Relaxed crystal structures

RbNaO (P4/nmm), relaxed in r2SCAN:
{"group": "P4/nmm", "origin": 2, "cell": {"a": 4.05, "c": 6.498}, "sites": [["Rb", "2c", 0.25, 0.25, 0.357], ["Na", "2a", 0.75, 0.25, 0], ["O", "2c", 0.25, 0.25, 0.8063]]}

Na2UO4 (Pccn), relaxed in r2SCAN:
{"group": "Pccn", "cell": {"a": 5.901, "b": 11.943, "c": 5.905}, "sites": [["Na", "8e", 0.0283, 0.1568, 0.4578], ["U", "4a", 0, 0, 0], ["O", "8e", 0.0716, 0.1556, 0.0337], ["O", "8e", 0.1847, 0.5303, 0.8119]]}

Na2UO4 (Pbca), relaxed in r2SCAN:
{"group": "Pbca", "cell": {"a": 5.772, "b": 5.962, "c": 11.673}, "sites": [["Na", "8c", -0.0041, 0.0585, 0.3348], ["U", "4a", 0, 0, 0], ["O", "8c", 0.2017, 0.2924, 0.0494], ["O", "8c", 0.8859, 0.9598, 0.153]]}

Na2UO4 (Pccn), relaxed in r2SCANh:
{"group": "Pccn", "cell": {"a": 5.893, "b": 11.852, "c": 5.909}, "sites": [["Na", "8e", 0.0273, 0.156, 0.4575], ["U", "4a", 0, 0, 0], ["O", "8e", 0.0719, 0.1553, 0.0327], ["O", "8e", 0.1856, 0.5307, 0.811]]}

Na5ReO6 (C2/m), relaxed in r2SCAN:
{"group": "C2/m", "cell": {"a": 5.639, "b": 9.668, "c": 5.564, "beta": 110.62}, "sites": [["Na", "2a", 0, 0, 0], ["Na", "4g", 0, 0.3271, 0], ["Na", "4h", 0, 0.1662, 0.5], ["Re", "2d", 0, 0.5, 0.5], ["O", "4i", 0.2968, 0, 0.7045], ["O", "8j", 0.2088, 0.3613, 0.7136]]}

NaAlO2 (Pna21), relaxed in r2SCAN:
{"group": "Pna2_1", "cell": {"a": 5.388, "b": 7.007, "c": 5.202}, "sites": [["Na", "4a", 0.0674, 0.1227, 0], ["Al", "4a", 0.0621, 0.6259, 0.0174], ["O", "4a", 0.0333, 0.5785, 0.3487], ["O", "4a", 0.1229, 0.1728, 0.4454]]}

Na4SnO4 (P-1), relaxed in r2SCAN:
{"group": "P-1", "cell": {"a": 5.859, "b": 5.871, "c": 8.818, "alpha": 82.22, "beta": 71.16, "gamma": 68.53}, "sites": [["Na", "2i", 0.0195, 0.2644, 0.4359], ["Na", "2i", 0.112, 0.7205, 0.1956], ["Na", "2i", 0.255, 0.2433, 0.0076], ["Na", "2i", 0.4379, 0.2485, 0.596], ["Sn", "2i", 0.3405, 0.7212, 0.7648], ["O", "2i", 0.1244, 0.517, 0.8045], ["O", "2i", 0.2012, 0.986, 0.6201], ["O", "2i", 0.3221, 0.4797, 0.372], ["O", "2i", 0.3506, 0.8401, 0.9573]]}

Na3AuO2 (P42/mnm), relaxed in r2SCAN:
{"group": "P4_2/mnm", "cell": {"a": 9.655, "c": 4.566}, "sites": [["Na", "4f", 0.1561, 0.1561, 0], ["Na", "8i", 0.1507, 0.4857, 0], ["Au", "4g", 0.1672, 0.8328, 0], ["O", "8i", 0.0167, 0.6898, 0]]}
